Relaxed structures: Pnma PtSi(011) on P63/mmc YCuO2(10-10)

2 cells of PtSi(011) on 2 of YCuO2(10-10), with [01-1] along [1-210]; the film is strained by +1.4% and +1.1% in the plane and −1.0% along its normal. The learned potential PET-MAD placed the film on the substrate, for up to three pairs of terminations. DFT then relaxed up to 6 Å on each side of the interface, with the rest of the substrate held and the rest of the film rigid, and the same atoms of each slab alone.

The interface (24 Cu, 48 O, 32 Pt, 32 Si and 24 Y atoms), relaxed in r2SCAN+rVV10:
160
Lattice="7.0377 0 0 0 11.3472 0 0 0 43.2" pbc="T T F"
O 0.004 1.032 6.73
O 3.523 1.032 6.73
O 3.514 4.636 6.733
O 7.033 4.636 6.733
Cu 0.005 2.835 6.763
Cu 3.523 2.835 6.763
Y 1.762 0.182 7.657
Y 5.281 0.182 7.657
Y 1.755 5.492 7.658
Y 5.274 5.492 7.658
O 3.517 6.703 8.629
O 7.036 6.703 8.629
O 0.005 10.316 8.63
O 3.523 10.316 8.63
Cu 0.002 8.51 8.722
Cu 3.521 8.51 8.722
O 1.761 1.027 9.691
O 5.28 1.027 9.691
Cu 1.76 2.837 9.682
Cu 5.279 2.837 9.682
O 1.759 4.646 9.692
O 5.278 4.646 9.692
Y 3.518 5.713 10.677
Y 7.037 5.713 10.677
Y 0.001 11.309 10.677
Y 3.52 11.309 10.677
O 1.759 6.698 11.697
O 5.278 6.698 11.697
Cu 1.759 8.51 11.697
Cu 5.278 8.51 11.697
O 1.759 10.323 11.697
O 5.278 10.323 11.697
O 0 1.024 12.712
O 3.519 1.024 12.712
Cu 0 2.837 12.712
Cu 3.519 2.837 12.712
O 0 4.649 12.712
O 3.519 4.649 12.712
Y 1.759 0 13.728
Y 5.278 0 13.728
Y 1.759 5.674 13.728
Y 5.278 5.674 13.728
O 0 6.698 14.744
O 3.519 6.698 14.744
Cu 0 8.51 14.744
Cu 3.519 8.51 14.744
O 0 10.323 14.744
O 3.519 10.323 14.744
O 1.759 1.024 15.76
O 5.278 1.024 15.76
Cu 1.759 2.837 15.76
Cu 5.278 2.837 15.76
O 1.759 4.649 15.76
O 5.278 4.649 15.76
Y 0 0 16.776
Y 3.519 0 16.776
Y 0 5.674 16.776
Y 3.519 5.674 16.776
O 1.759 6.698 17.791
O 5.278 6.698 17.791
Cu 1.759 8.51 17.791
Cu 5.278 8.51 17.791
O 1.759 10.323 17.791
O 5.278 10.323 17.791
O 0.013 1.036 18.819
O 3.517 1.039 18.816
Cu 0.009 2.871 18.879
Cu 3.52 2.867 18.88
O 0.007 4.707 18.884
O 3.521 4.701 18.86
Y 1.774 11.314 19.846
Y 5.274 11.254 19.813
Y 1.801 5.846 19.858
Y 5.249 5.779 19.858
O 3.52 10.354 20.92
O 3.559 6.882 20.97
O 0.019 10.3 20.959
O 7.03 6.67 21.069
Cu 6.961 8.491 21.084
O 5.351 1.063 21.64
Cu 5.214 2.849 21.646
Cu 1.829 2.853 21.685
O 1.886 4.648 21.688
O 5.143 4.636 21.829
O 1.713 1.064 21.854
Cu 3.927 8.668 22.076
Y 3.563 0.167 22.797
Y 0.002 5.287 22.786
Y 6.988 0.077 22.898
Y 3.541 5.843 22.897
O 5.254 0.899 24.136
O 5.476 6.232 24.07
O 1.837 10.797 24.078
O 1.726 5.343 24.162
Cu 5.26 9.194 24.258
Cu 2.966 8.718 24.359
Si 5.285 0.602 25.732
Si 5.34 6.203 25.705
Si 1.759 11.089 25.704
Si 1.777 5.451 25.782
Pt 6.667 10.095 26.41
Pt 3.224 7.246 26.47
Pt 3.176 1.56 26.588
Pt 6.715 4.405 26.623
Pt 0.327 1.529 26.697
Pt 3.849 4.471 26.723
Pt 3.83 10.133 26.718
Pt 0.333 7.184 26.789
Si 5.268 2.592 27.403
Si 1.768 3.388 27.401
Si 5.28 8.269 27.373
Si 1.725 9.079 27.353
Si 3.579 6.216 28.643
Si 0.046 11.144 28.589
Si 3.577 0.512 28.671
Si 0.063 5.501 28.696
Pt 5.027 10.117 29.444
Pt 1.514 1.534 29.457
Pt 5.037 4.456 29.465
Pt 1.515 7.249 29.486
Pt 5.619 1.626 29.679
Pt 2.11 4.367 29.667
Pt 5.615 7.328 29.689
Pt 2.078 10.035 29.662
Si 3.544 2.608 30.536
Si 0.031 3.385 30.537
Si 3.537 8.294 30.545
Si 0.015 9.082 30.541
Si 1.722 0.579 31.64
Si 5.254 5.42 31.636
Si 1.722 6.253 31.64
Si 5.254 11.094 31.636
Pt 6.681 1.547 32.502
Pt 3.164 4.459 32.496
Pt 6.681 7.22 32.502
Pt 3.164 10.132 32.496
Pt 3.756 1.594 32.732
Pt 0.242 4.41 32.731
Pt 3.756 7.267 32.732
Pt 0.242 10.083 32.731
Si 1.684 2.633 33.577
Si 5.201 3.372 33.574
Si 1.684 8.306 33.577
Si 5.201 9.046 33.574
Si 7.004 0.548 34.766
Si 3.485 5.47 34.763
Si 7.004 6.222 34.766
Si 3.485 11.144 34.763
Pt 4.929 1.637 35.463
Pt 1.41 4.385 35.465
Pt 4.929 7.31 35.463
Pt 1.41 10.059 35.465
Pt 2.031 1.595 35.689
Pt 5.555 4.423 35.683
Pt 2.031 7.268 35.689
Pt 5.555 10.097 35.683
Si 6.979 2.586 36.466
Si 3.46 3.432 36.456
Si 6.979 8.259 36.466
Si 3.46 9.106 36.456

The strained slab of Pnma PtSi(011) alone (32 Pt and 32 Si atoms), relaxed in r2SCAN+rVV10:
64
Lattice="7.0377 0 0 0 11.3472 0 0 0 24" pbc="T T F"
Si 5.33 0.597 6.528
Si 1.813 5.502 6.527
Si 5.33 6.27 6.528
Si 1.813 11.175 6.527
Pt 3.249 1.599 7.453
Pt 6.768 4.5 7.451
Pt 3.249 7.273 7.453
Pt 6.768 10.173 7.451
Pt 0.384 1.593 7.654
Pt 3.903 4.505 7.654
Pt 0.384 7.267 7.654
Pt 3.903 10.179 7.654
Si 5.337 2.653 8.273
Si 1.818 3.445 8.271
Si 5.337 8.327 8.273
Si 1.818 9.119 8.271
Si 3.634 0.556 9.524
Si 0.117 5.541 9.521
Si 3.634 6.229 9.524
Si 0.117 11.215 9.521
Pt 1.577 1.589 10.39
Pt 5.098 4.506 10.385
Pt 1.577 7.263 10.39
Pt 5.098 10.18 10.385
Pt 5.679 1.691 10.584
Pt 2.162 4.404 10.579
Pt 5.679 7.365 10.584
Pt 2.162 10.077 10.579
Si 3.606 2.649 11.433
Si 0.088 3.446 11.431
Si 3.606 8.322 11.433
Si 0.088 9.12 11.431
Si 1.814 0.624 12.542
Si 5.347 5.465 12.537
Si 1.814 6.298 12.542
Si 5.347 11.139 12.537
Pt 6.773 1.592 13.404
Pt 3.257 4.504 13.398
Pt 6.773 7.266 13.404
Pt 3.257 10.177 13.398
Pt 3.849 1.639 13.634
Pt 0.335 4.455 13.633
Pt 3.849 7.312 13.634
Pt 0.335 10.128 13.633
Si 1.776 2.678 14.479
Si 5.294 3.417 14.476
Si 1.776 8.351 14.479
Si 5.294 9.091 14.476
Si 0.059 0.594 15.668
Si 3.578 5.515 15.665
Si 0.059 6.267 15.668
Si 3.578 11.189 15.665
Pt 5.021 1.682 16.365
Pt 1.503 4.43 16.367
Pt 5.021 7.355 16.365
Pt 1.503 10.104 16.367
Pt 2.124 1.64 16.591
Pt 5.648 4.468 16.585
Pt 2.124 7.313 16.591
Pt 5.648 10.142 16.585
Si 0.034 2.631 17.368
Si 3.552 3.478 17.358
Si 0.034 8.304 17.368
Si 3.552 9.151 17.358
